Relaxed point defects in ZnPSeS2 (C2/m)

Each is one defect in a periodic cell, named by the atoms that it adds and removes. Nearby atoms may have rearranged, and its site needn't be the most stable one. Unless it was free, the lattice is the bulk crystal's, which may come from another functional.

S in place of one Zn atom (P10S21Se10Zn9, charge +1, atomic moments summing to 0.7 μB), relaxed in r2SCAN+rVV10:
50
Lattice="0 -10.396 0 8.1124 0 -6.6268 7.1598 -5.198 6.6109" pbc="T T T"
Zn 8.166 -1.951 -6.366
P 8.184 -5.28 -5.521
S 9.168 -6.953 -5.043
S 9.198 -3.591 -4.971
Se 6.087 -5.227 -4.892
Se 9.208 -10.529 -4.778
Se 5.017 -10.342 -1.803
Se 11.172 -10.357 -1.747
S 11.231 -6.846 -1.682
Se 8.13 -5.183 -1.71
S 8.096 -12.06 -1.595
S 8.095 -8.632 -1.579
S 11.196 -3.403 -1.604
S 5.028 -6.886 -1.487
S 5.078 -3.46 -1.543
S 1.962 -1.804 -1.548
P 2.986 -10.544 -1.11
P 9.081 -10.345 -1.119
P 6.041 -5.173 -1.064
P 12.091 -5.132 -1.114
Zn 6.166 -12.13 0.023
Zn 12.326 -12.142 0
Zn 12.205 -8.677 -0.016
Zn 6.118 -8.612 -0.002
Zn 9.132 -6.944 0.004
Zn 3.07 -3.514 0.009
Zn 9.155 -3.405 -0.01
Zn 3.038 -6.765 0.187
P 3.138 -10.424 1.093
P 9.224 -10.372 1.075
P 6.209 -5.166 1.129
P 12.288 -5.166 1.073
S 13.291 -13.905 1.527
S 4.141 -12.123 1.53
S 10.188 -12.085 1.541
S 4.071 -8.683 1.52
S 10.206 -8.658 1.54
S 13.212 -6.914 1.543
S 7.149 -6.885 1.617
S 7.185 -3.454 1.595
Se 7.126 -10.345 1.704
Se 10.172 -5.2 1.661
Se 4.134 -5.129 1.829
S 5.943 -11.855 4.816
Se 6.141 -5.283 4.783
S 9.036 -14.022 4.926
Se 9.19 -10.446 4.911
S 6.174 -8.566 5.149
P 7.071 -10.36 5.505
S 7.328 -14.193 6.101

S in place of one Zn atom (P10S21Se10Zn9, charge -1, atomic moments summing to 0.7 μB), relaxed in r2SCAN+rVV10:
50
Lattice="0 -10.396 0 8.1124 0 -6.6268 7.1598 -5.198 6.6109" pbc="T T T"
Zn 7.806 -2.029 -6.247
P 8.195 -5.198 -5.482
S 9.138 -6.873 -4.989
S 9.142 -3.437 -4.988
Se 6.091 -5.213 -4.855
Se 9.387 -10.281 -4.547
Se 5.2 -10.406 -1.675
S 2.278 -8.598 -1.749
Se 8.154 -5.17 -1.748
S 8.147 -12.074 -1.576
Se 11.241 -10.423 -1.647
S 8.17 -8.664 -1.569
S 5.06 -6.852 -1.64
S 11.102 -6.933 -1.603
S 11.072 -3.46 -1.556
S 5.112 -3.446 -1.628
S 2.127 -1.625 -1.617
P 6.054 -5.173 -1.171
P 12.03 -5.2 -1.18
P 9.124 -10.38 -1.064
P 3.077 -10.309 -1.114
Zn 6.078 -8.581 -0.089
Zn 3.068 -3.345 -0.072
Zn 12.386 -12.197 0.012
Zn 6.121 -12.1 0.014
Zn 12.148 -8.734 0.034
Zn 2.845 -7.014 0.001
Zn 9.141 -6.925 -0.015
Zn 9.147 -3.413 -0.004
P 6.152 -5.171 1.02
P 9.218 -10.4 1.131
P 3.192 -10.326 1.121
P 12.228 -5.199 1.053
S 13.278 -13.961 1.533
S 4.155 -12.074 1.535
S 4.199 -8.604 1.517
S 7.126 -6.878 1.521
S 7.138 -3.472 1.532
S 10.206 -12.103 1.579
S 10.18 -8.686 1.598
Se 4.048 -5.159 1.619
Se 7.139 -10.374 1.74
S 12.987 -6.971 1.697
Se 10.13 -5.169 1.658
Se 5.86 -4.989 4.445
Se 9.169 -10.324 4.923
S 6.123 -11.996 4.997
S 6.123 -8.558 5.145
P 7.068 -10.339 5.555
S 7.143 -15.46 6.379

S in place of one Zn atom (P10S21Se10Zn9, charge -3, atomic moments summing to 0.6 μB), loosely relaxed in r2SCAN+rVV10:
50
Lattice="0 -10.396 0 8.1124 0 -6.6268 7.1598 -5.198 6.6109" pbc="T T T"
Zn 8.149 -1.468 -6.42
P 8.178 -5.15 -5.444
S 9.084 -3.392 -4.962
S 9.135 -6.825 -4.949
Se 6.07 -5.166 -4.848
Se 9.229 -10.3 -4.736
Se 5.135 -10.442 -1.661
Se 11.233 -10.414 -1.658
S 8.13 -8.718 -1.652
Se 8.045 -5.128 -1.7
S 8.172 -12.101 -1.571
S 2.149 -8.697 -1.59
S 11.041 -6.953 -1.501
S 4.968 -6.797 -1.511
S 5.029 -3.457 -1.451
S 11.111 -3.449 -1.53
S 2.107 -1.731 -1.349
P 12.14 -5.197 -1.205
P 9.116 -10.377 -1.101
P 3.039 -10.365 -0.984
P 6.003 -5.146 -0.888
Zn 5.994 -8.619 -0.163
Zn 6.134 -12.157 0.021
Zn 12.352 -12.206 0.039
Zn 12.219 -8.634 -0.001
Zn 2.865 -6.983 0.048
Zn 9.187 -6.822 -0.045
Zn 9.184 -3.449 0.017
Zn 3.077 -3.433 0.196
P 12.227 -5.151 1.018
P 9.235 -10.381 1.104
P 3.151 -10.351 1.222
S 7.191 -7.097 1.221
P 6.199 -5.192 1.404
S 7.169 -3.359 1.531
S 13.19 -13.894 1.59
S 10.214 -12.084 1.575
S 10.223 -8.699 1.597
S 4.129 -8.622 1.61
S 13.205 -6.853 1.563
S 4.175 -12.03 1.699
Se 7.153 -10.383 1.722
Se 10.144 -5.205 1.73
Se 3.996 -5.178 1.782
Se 6.808 -5.912 3.575
S 6.076 -11.952 5.027
Se 9.141 -10.347 4.972
S 6.142 -8.547 5.173
S 6.417 -4.743 5.42
P 7.045 -10.316 5.596

S in place of one P atom (P9S21Se10Zn10, charge +3), relaxed in r2SCAN+rVV10:
50
Lattice="0 -10.396 0 8.1124 0 -6.6268 7.1598 -5.198 6.6109" pbc="T T T"
P 8.138 -5.196 -5.631
S 9.073 -6.908 -5.109
S 9.084 -3.483 -5.124
Se 9.068 -10.373 -5.046
S 6.114 -1.717 -4.956
S 6.134 -8.698 -4.942
S 8.243 -12.085 -1.815
S 9.187 -10.399 -1.774
Se 11.305 -10.408 -1.77
S 8.263 -8.701 -1.811
Se 8.179 -5.223 -1.767
S 5.091 -6.917 -1.669
S 5.111 -3.486 -1.679
Se 5.206 -10.419 -1.585
S 2.119 -8.68 -1.639
S 2.094 -1.713 -1.64
S 11.167 -6.913 -1.455
S 11.189 -3.465 -1.444
P 6.054 -5.203 -1.184
P 3.046 -10.402 -1.108
P 12.184 -5.199 -1.002
Zn 3.01 -3.454 -0.082
Zn 12.445 -12.33 0.017
Zn 12.426 -8.475 -0.015
Zn 3.014 -6.95 -0.03
Zn 5.833 -12.298 0.093
Zn 5.853 -8.498 0.052
Zn 9.177 -6.769 0.111
Zn 9.18 -3.633 0.056
P 6.125 -5.195 1.018
P 3.075 -10.397 1.091
P 12.315 -5.202 1.195
P 9.17 -10.391 1.527
Se 13.149 -10.393 1.533
S 7.108 -6.923 1.494
S 7.127 -3.472 1.481
S 3.966 -12.136 1.645
S 10.13 -12.099 1.558
Se 7.057 -10.382 1.585
S 3.991 -8.666 1.634
S 10.142 -8.683 1.552
Se 4.036 -5.183 1.655
Se 10.201 -5.186 1.836
Se 9.211 -10.413 4.847
S 6.139 -12.117 4.905
S 6.153 -8.671 4.905
Se 6.127 -5.204 4.891
P 7.098 -10.397 5.405
Zn 7.236 -13.813 6.484
Zn 7.215 -6.964 6.525

S in place of one P atom (P9S21Se10Zn10, charge -1), loosely relaxed in r2SCAN+rVV10:
50
Lattice="0 -10.396 0 8.1124 0 -6.6268 7.1598 -5.198 6.6109" pbc="T T T"
P 8.135 -5.2 -5.549
S 9.094 -6.92 -5.048
S 9.086 -3.481 -5.044
Se 9.111 -10.402 -4.929
Se 6.056 -5.205 -4.942
Se 5.152 -10.409 -1.789
Se 7.969 -5.195 -1.835
Se 11.404 -10.396 -1.71
S 11.291 -6.89 -1.672
S 11.293 -3.514 -1.671
S 8.074 -2.654 -1.655
S 2.102 -8.688 -1.586
S 8.085 -7.728 -1.629
S 2.095 -1.715 -1.582
S 4.858 -6.869 -1.548
S 4.862 -3.529 -1.544
S 9.253 -10.389 -1.304
P 12.24 -5.206 -1.182
P 3.059 -10.399 -1.092
P 5.874 -5.199 -1.061
Zn 6.294 -8.507 -0.37
Zn 6.311 -12.299 -0.334
Zn 12.241 -12.177 -0.097
Zn 12.233 -8.602 -0.107
Zn 0.024 -8.648 0.005
Zn 0.014 -1.762 -0.004
Zn 3.033 -6.986 0.147
Zn 3.025 -3.411 0.139
Zn 9.241 -3.333 0.167
Zn 9.146 -7.061 0.26
P 9.25 -10.392 0.77
P 12.277 -5.201 1.019
P 3.128 -10.398 1.114
P 6.1 -5.192 1.147
Se 7.134 -10.387 1.3
S 10.208 -12.031 1.508
S 10.211 -8.758 1.514
S 13.19 -13.881 1.561
S 4.078 -12.088 1.612
S 4.081 -8.708 1.607
S 13.189 -6.918 1.562
Se 10.135 -5.186 1.613
S 7.022 -3.484 1.644
S 6.998 -6.907 1.673
Se 3.998 -5.192 1.772
Se 9.193 -10.396 4.92
Se 6.266 -5.197 4.944
S 6.183 -12.126 5.006
S 6.181 -8.677 4.997
P 7.121 -10.399 5.49

S in place of one P atom (P9S21Se10Zn10, charge -3), loosely relaxed in r2SCAN+rVV10:
50
Lattice="0 -10.396 0 8.1124 0 -6.6268 7.1598 -5.198 6.6109" pbc="T T T"
P 8.165 -5.14 -5.58
Se 9.034 -10.175 -5.186
S 9.142 -3.396 -5.182
S 9.153 -6.822 -5.083
Se 6.119 -5.153 -4.884
S 9.565 -11.707 -2.457
Se 5.158 -10.422 -1.754
S 11.207 -3.579 -1.707
S 2.062 -1.716 -1.661
S 11.276 -6.99 -1.603
Se 8.156 -5.196 -1.632
Se 11.267 -10.452 -1.456
S 5.055 -6.853 -1.486
S 5.153 -3.433 -1.506
S 8.118 -8.773 -1.332
P 3.052 -10.387 -1.247
P 12.164 -5.239 -1.162
S 8.214 -12.24 -1.095
P 6.092 -5.173 -1.025
Zn 9.05 -7.096 -0.094
Zn 3.09 -3.435 -0.128
Zn 6.275 -8.635 0.015
Zn 3.076 -6.812 0.016
Zn 11.909 -12.224 0.168
Zn 5.989 -11.948 0.258
Zn 11.96 -8.545 0.275
P 9.148 -10.319 0.433
Zn 9.2 -13.68 0.502
P 3.041 -10.277 0.955
P 12.282 -5.17 1.028
P 6.134 -5.145 1.182
S 13.251 -13.859 1.474
S 10.023 -8.664 1.531
S 4.044 -8.604 1.463
S 3.906 -11.996 1.584
S 13.266 -6.869 1.57
S 10.217 -12.003 1.74
Se 7.183 -10.342 1.695
S 7.079 -6.813 1.73
Se 10.195 -5.274 1.672
Se 4.01 -5.089 1.729
S 7.009 -3.409 1.728
S 9.296 -13.884 4.79
Se 6.165 -5.267 4.849
S 6.231 -12.126 4.949
Se 9.249 -10.392 4.852
S 6.131 -8.747 4.939
P 7.134 -10.402 5.448
Zn 7.297 -13.789 6.258
Zn 7.084 -7.014 6.469

S in place of one P atom (P9S21Se10Zn10, charge -5), loosely relaxed in r2SCAN+rVV10:
50
Lattice="0 -10.396 0 8.1124 0 -6.6268 7.1598 -5.198 6.6109" pbc="T T T"
Zn 8.085 -1.773 -6.555
P 8.199 -5.158 -5.597
S 9.196 -6.864 -5.143
S 9.243 -3.478 -5.15
Se 9.05 -10.362 -4.97
Se 6.157 -5.159 -4.937
S 7.967 -11.979 -2.268
Se 8.107 -5.372 -1.979
S 4.894 -3.808 -1.882
S 11.321 -6.814 -1.829
Se 5.21 -10.569 -1.736
S 11.324 -3.439 -1.745
Se 11.209 -10.466 -1.645
S 2.128 -8.677 -1.609
S 8.356 -8.679 -1.579
S 2.086 -1.676 -1.56
S 5.195 -7.03 -1.324
P 12.224 -5.13 -1.234
P 3.12 -10.377 -1.098
P 6.147 -5.166 -1.108
S 7.528 -2.56 -0.549
P 9.281 -10.123 -0.251
Zn 9.294 -6.894 -0.299
Zn 12.211 -8.772 -0.154
Zn 6.535 -8.58 -0.136
Zn 3.187 -3.436 -0.14
Zn 11.778 -12.182 0.045
Zn 3.141 -6.919 -0.047
Zn 6.068 -11.608 0.559
P 12.293 -5.153 0.967
Zn 9.041 -13.31 1.147
P 3.047 -10.323 1.11
S 10.202 -8.639 1.069
P 6.273 -5.036 1.172
S 13.323 -13.89 1.463
S 13.159 -6.905 1.477
S 3.977 -12.071 1.608
S 7.289 -6.677 1.626
Se 10.184 -5.215 1.577
Se 4.104 -5.122 1.636
S 3.889 -8.625 1.677
Se 7.126 -9.927 1.763
S 10.543 -11.946 1.924
S 6.925 -3.439 2.215
Se 9.245 -10.377 4.8
Se 6.258 -5.255 4.921
S 6.182 -12.082 4.987
S 6.233 -8.649 5.025
P 7.164 -10.398 5.448
Zn 7.171 -13.792 6.5

S in place of one P atom (P9S21Se10Zn10, charge -7), loosely relaxed in r2SCAN+rVV10:
50
Lattice="0 -10.396 0 8.1124 0 -6.6268 7.1598 -5.198 6.6109" pbc="T T T"
Se 8.683 -10.475 -5.621
P 8.23 -5.217 -5.548
S 9.187 -6.969 -5.14
S 9.178 -3.496 -5.098
Se 6.234 -5.216 -4.786
S 8.479 -10.989 -3.548
S 11.106 -6.851 -1.816
S 11.178 -3.415 -1.754
Se 5.168 -10.403 -1.74
Se 2.193 -5.202 -1.682
S 5.162 -6.887 -1.553
Se 8.205 -5.265 -1.599
S 5.17 -3.544 -1.572
S 2.266 -1.728 -1.562
S 2.129 -8.778 -1.544
Se 11.341 -10.376 -1.351
P 12.049 -5.146 -1.355
S 8.213 -8.728 -1.144
S 8.225 -12.228 -0.999
P 6.147 -5.21 -1.035
P 3.153 -10.4 -0.856
Zn 15.024 -13.692 -0.125
Zn 3.166 -7.05 -0.085
Zn 3.245 -3.381 0.001
Zn 6.294 -8.871 0.078
Zn 11.72 -8.524 0.093
Zn 6.3 -11.881 0.154
Zn 8.986 -7.068 0.222
Zn 11.793 -12.06 0.276
P 9.168 -10.308 0.447
Zn 9.134 -13.497 0.63
P 12.157 -5.203 0.852
P 6.179 -5.179 1.198
S 13.033 -6.942 1.33
S 13.067 -13.858 1.418
P 3.234 -10.362 1.441
S 4.372 -8.561 1.42
S 4.356 -12.159 1.488
Se 10.113 -5.159 1.629
S 10.091 -8.588 1.714
Se 4.023 -5.187 1.652
S 7.111 -6.819 1.835
Se 7.251 -10.341 1.863
S 7.044 -3.514 1.877
S 10.233 -11.98 1.957
Se 6.027 -5.183 4.682
S 6.315 -12.103 4.882
S 6.287 -8.746 4.889
P 7.243 -10.424 5.469
Zn 7.205 -7.115 6.21

S in place of one P atom (P9S21Se10Zn10, charge -2, atomic moments summing to 0.6 μB), loosely relaxed in r2SCAN+rVV10:
50
Lattice="0 -10.396 0 8.1124 0 -6.6268 7.1598 -5.198 6.6109" pbc="T T T"
P 8.149 -5.142 -5.585
Se 9.025 -10.156 -5.215
S 9.122 -3.399 -5.18
S 9.134 -6.815 -5.071
S 6.14 -1.617 -4.97
Se 6.081 -5.16 -4.905
S 9.572 -11.68 -2.509
Se 5.183 -10.43 -1.708
S 11.215 -3.633 -1.705
S 2.077 -1.716 -1.663
Se 8.177 -5.185 -1.617
Se 11.196 -10.491 -1.508
S 11.301 -7.05 -1.539
S 5.084 -6.858 -1.495
S 5.16 -3.433 -1.497
S 8.157 -8.827 -1.252
P 3.065 -10.389 -1.237
S 8.234 -12.198 -1.111
P 12.182 -5.276 -1.131
P 6.098 -5.172 -1.015
Zn 9.094 -7.048 -0.077
Zn 3.078 -3.446 -0.123
Zn 3.061 -6.816 0.004
Zn 11.955 -12.252 0.087
Zn 6.22 -8.612 0.063
Zn 5.917 -12.004 0.293
P 9.108 -10.279 0.355
Zn 12.091 -8.474 0.373
Zn 9.159 -3.322 0.468
P 3.039 -10.269 0.964
P 12.286 -5.148 1.062
P 6.126 -5.152 1.191
S 13.236 -13.822 1.471
S 10.042 -8.678 1.471
S 4.03 -8.591 1.481
S 3.875 -11.998 1.614
S 10.181 -11.95 1.593
Se 7.18 -10.368 1.648
S 7.089 -6.821 1.725
Se 10.196 -5.244 1.7
Se 4.001 -5.094 1.727
S 7 -3.415 1.742
S 9.331 -13.876 4.782
Se 9.237 -10.395 4.847
S 6.212 -12.129 4.946
S 6.1 -8.756 4.945
Se 6.168 -5.292 4.852
P 7.12 -10.404 5.446
Zn 7.323 -13.779 6.227
Zn 7.111 -7.017 6.465

S in place of one P atom (P9S21Se10Zn10, charge -4, atomic moments summing to 0.6 μB), loosely relaxed in r2SCAN+rVV10:
50
Lattice="0 -10.396 0 8.1124 0 -6.6268 7.1598 -5.198 6.6109" pbc="T T T"
Zn 8.095 -1.771 -6.574
P 8.176 -5.164 -5.588
S 9.168 -6.878 -5.133
S 9.201 -3.473 -5.123
Se 9.067 -10.355 -4.957
Se 6.131 -5.147 -4.942
Se 8.088 -5.387 -1.963
S 8.304 -11.755 -1.921
S 4.887 -3.794 -1.863
S 11.333 -6.812 -1.794
Se 5.171 -10.525 -1.713
Se 11.247 -10.365 -1.661
S 11.287 -3.459 -1.748
S 2.132 -8.689 -1.606
S 8.375 -8.641 -1.603
S 2.078 -1.696 -1.553
S 5.142 -7.029 -1.374
P 12.216 -5.123 -1.206
P 3.097 -10.395 -1.088
P 6.106 -5.205 -1.128
S 7.556 -2.6 -0.541
P 9.295 -10.129 -0.253
Zn 9.288 -6.909 -0.279
Zn 6.533 -8.54 -0.206
Zn 11.888 -12.164 -0.086
Zn 12.204 -8.714 -0.13
Zn 3.159 -3.466 -0.12
Zn 3.129 -6.939 -0.007
Zn 6.009 -11.692 0.514
P 12.295 -5.125 1.002
Zn 9.058 -13.51 1.138
P 3.063 -10.321 1.124
S 10.21 -8.591 1.105
P 6.218 -5.105 1.181
S 13.253 -13.81 1.474
Se 7.292 -10.033 1.545
S 13.211 -6.844 1.537
S 3.976 -12.078 1.631
S 10.35 -11.799 1.57
S 7.209 -6.766 1.625
Se 4.057 -5.146 1.645
S 3.972 -8.648 1.668
Se 10.197 -5.246 1.666
S 6.905 -3.515 2.203
Se 9.244 -10.391 4.811
S 6.187 -12.084 4.978
S 6.242 -8.649 4.999
Se 6.252 -5.232 4.957
P 7.161 -10.393 5.451
Zn 7.153 -13.779 6.528

S in place of one P atom (P9S21Se10Zn10, charge -6, atomic moments summing to 0.6 μB), loosely relaxed in r2SCAN+rVV10:
50
Lattice="0 -10.396 0 8.1124 0 -6.6268 7.1598 -5.198 6.6109" pbc="T T T"
Se 8.684 -10.46 -5.547
P 8.234 -5.222 -5.535
S 9.182 -6.977 -5.125
S 9.178 -3.506 -5.07
Se 6.221 -5.221 -4.804
S 8.461 -11.101 -3.471
S 11.138 -6.836 -1.805
Se 5.139 -10.408 -1.738
Se 2.175 -5.212 -1.691
S 11.195 -3.407 -1.729
Se 8.215 -5.228 -1.581
S 5.181 -3.529 -1.563
S 2.125 -8.774 -1.512
S 5.165 -6.888 -1.548
S 2.244 -1.738 -1.54
Se 11.239 -10.361 -1.335
P 12.08 -5.134 -1.32
S 8.218 -8.742 -1.163
S 8.261 -12.123 -0.991
P 6.141 -5.204 -1.028
P 3.128 -10.411 -0.824
Zn 15.023 -13.695 -0.1
Zn 6.254 -8.851 0.034
Zn 11.788 -8.464 0.027
Zn 3.157 -7.056 -0.049
Zn 3.222 -3.398 0.019
Zn 6.256 -11.879 0.111
Zn 11.899 -12.072 0.224
Zn 8.964 -7.045 0.202
P 9.174 -10.314 0.333
Zn 9.143 -13.565 0.55
P 12.167 -5.204 0.888
P 6.187 -5.185 1.2
S 4.367 -8.583 1.447
S 13.041 -6.947 1.37
S 13.063 -13.858 1.467
S 4.374 -12.181 1.498
P 3.243 -10.39 1.48
S 10.091 -8.643 1.589
Se 4.035 -5.195 1.662
Se 10.122 -5.169 1.66
S 10.201 -11.916 1.776
Se 7.284 -10.334 1.771
S 7.112 -6.835 1.825
S 7.077 -3.513 1.837
Se 6.053 -5.164 4.708
S 6.268 -12.087 4.915
S 6.261 -8.74 4.926
P 7.232 -10.419 5.488
Zn 7.209 -7.096 6.256

S in place of one Se atom (P10S21Se9Zn10, charge -2), loosely relaxed in r2SCAN+rVV10:
50
Lattice="0 -10.396 0 8.1124 0 -6.6268 7.1598 -5.198 6.6109" pbc="T T T"
Zn 8.141 -8.688 -6.598
Zn 8.148 -1.665 -6.583
P 8.201 -5.185 -5.465
S 8.7 -10.357 -5.161
S 9.139 -6.9 -4.978
S 9.14 -3.467 -4.982
Se 6.078 -5.188 -4.922
Se 8.153 -5.206 -1.813
Se 4.999 -10.394 -1.67
Se 11.201 -10.386 -1.743
S 5.097 -6.909 -1.697
S 5.095 -3.512 -1.702
S 11.155 -3.483 -1.66
S 8.14 -12.106 -1.623
S 8.123 -8.694 -1.619
S 11.153 -6.914 -1.647
S 2.057 -8.714 -1.446
S 2.053 -1.703 -1.436
P 6.05 -5.209 -1.214
P 12.133 -5.198 -1.184
P 9.1 -10.392 -1.131
P 2.979 -10.408 -0.739
Zn 6.095 -12.12 -0.122
Zn 6.055 -8.693 -0.073
Zn 9.153 -6.934 -0.081
Zn 9.17 -3.476 -0.093
Zn 12.197 -12.152 -0.037
Zn 12.213 -8.62 -0.026
Zn 3.096 -7.048 0.044
Zn 3.123 -3.36 0.064
P 6.202 -5.211 0.987
P 12.195 -5.19 1.025
P 9.209 -10.392 1.074
S 13.07 -13.85 1.545
S 4.367 -12.233 1.476
S 10.2 -12.094 1.523
P 3.134 -10.437 1.537
S 10.192 -8.684 1.528
S 4.274 -8.592 1.51
S 7.171 -6.913 1.474
S 13.086 -6.921 1.549
S 7.197 -3.532 1.48
Se 4.097 -5.214 1.607
Se 10.09 -5.196 1.622
Se 7.148 -10.412 1.703
Se 6.064 -5.201 4.762
Se 9.206 -10.402 4.935
S 6.151 -12.113 5.102
S 6.16 -8.671 5.101
P 7.132 -10.392 5.576

S in place of one Se atom (P10S21Se9Zn10, charge -4), loosely relaxed in r2SCAN+rVV10:
50
Lattice="0 -10.396 0 8.1124 0 -6.6268 7.1598 -5.198 6.6109" pbc="T T T"
S 8.826 -10.002 -5.263
S 9.51 -2.872 -5.171
P 8.126 -4.923 -5.026
S 9.222 -6.721 -4.847
S 5.103 -3.627 -1.888
Se 11.163 -10.465 -1.836
Se 4.98 -10.213 -1.799
Se 8.186 -5.256 -1.756
S 8.164 -12.18 -1.683
S 8.103 -8.77 -1.709
S 2.12 -8.597 -1.564
S 11.181 -6.975 -1.569
S 5.114 -6.941 -1.644
S 11.183 -3.539 -1.582
Se 2.032 -5.108 -1.479
P 9.099 -10.42 -1.192
P 6.063 -5.246 -1.201
P 12.165 -5.271 -1.098
P 2.912 -10.409 -0.968
Zn 6.054 -12.11 -0.66
Zn 12.241 -12.279 -0.075
Zn 9.103 -7.053 -0.078
Zn 9.13 -3.496 -0.036
Zn 0.115 -1.536 0.044
Zn 5.844 -8.778 0.148
Zn 12.298 -8.751 0.136
Zn 0.317 -8.229 0.068
Zn 3.015 -7.001 0.121
Zn 3.201 -3.365 0.146
P 9.139 -10.425 1.022
P 6.201 -5.271 1.027
S 4.7 -12.267 1.094
P 12.222 -5.266 1.111
P 2.86 -10.612 1.3
S 7.068 -7.077 1.413
S 10.037 -12.152 1.534
S 10.148 -8.711 1.458
Se 12.939 -10.648 1.596
S 3.93 -8.749 1.572
S 13.224 -6.947 1.612
Se 10.092 -5.281 1.626
S 7.306 -3.744 1.644
S 13.012 -13.927 1.658
Se 7.102 -10.444 1.688
Se 4.129 -5.302 1.702
S 9.13 -6.763 4.814
Se 6.078 -5.237 4.829
S 6.112 -8.682 5.195
S 6.275 -12.029 5.259
P 7.139 -10.257 5.951

S in place of one Se atom (P10S21Se9Zn10, charge -3, atomic moments summing to 0.6 μB), loosely relaxed in r2SCAN+rVV10:
50
Lattice="0 -10.396 0 8.1124 0 -6.6268 7.1598 -5.198 6.6109" pbc="T T T"
Zn 8.157 -1.507 -6.512
S 8.824 -9.993 -5.256
P 8.203 -5.015 -5.188
S 9.291 -3.087 -5.057
S 9.261 -6.763 -4.932
S 5.1 -3.635 -1.883
Se 11.168 -10.458 -1.795
Se 4.988 -10.253 -1.761
Se 8.187 -5.258 -1.775
S 8.089 -8.776 -1.675
S 5.128 -6.958 -1.654
S 8.168 -12.186 -1.627
S 2.129 -8.623 -1.583
S 11.188 -6.959 -1.561
S 11.177 -3.515 -1.596
Se 2.067 -5.085 -1.541
P 9.091 -10.42 -1.15
P 6.068 -5.25 -1.209
P 12.159 -5.228 -1.108
P 2.92 -10.421 -0.938
Zn 6.024 -12.179 -0.615
Zn 0.266 -8.317 -0.062
Zn 9.098 -7.028 -0.071
Zn 12.199 -12.169 -0.008
Zn 12.278 -8.659 0.033
Zn 3.134 -7.042 0.011
Zn 9.155 -3.51 -0.025
Zn 5.897 -8.827 0.18
Zn 3.099 -3.411 0.219
P 6.208 -5.272 1.017
S 4.618 -12.315 1.123
P 9.163 -10.407 1.06
P 12.214 -5.196 1.1
P 2.878 -10.588 1.313
S 7.085 -7.067 1.426
S 10.154 -8.686 1.481
S 13.023 -13.853 1.633
S 10.127 -12.113 1.55
Se 13.05 -10.449 1.638
S 3.946 -8.772 1.602
S 13.201 -6.886 1.606
Se 10.094 -5.254 1.647
S 7.29 -3.722 1.621
Se 7.126 -10.475 1.735
Se 4.126 -5.352 1.681
Se 6.079 -5.22 4.827
S 9.105 -6.81 4.948
S 6.145 -8.659 5.141
S 6.227 -12.023 5.205
P 7.157 -10.276 5.804
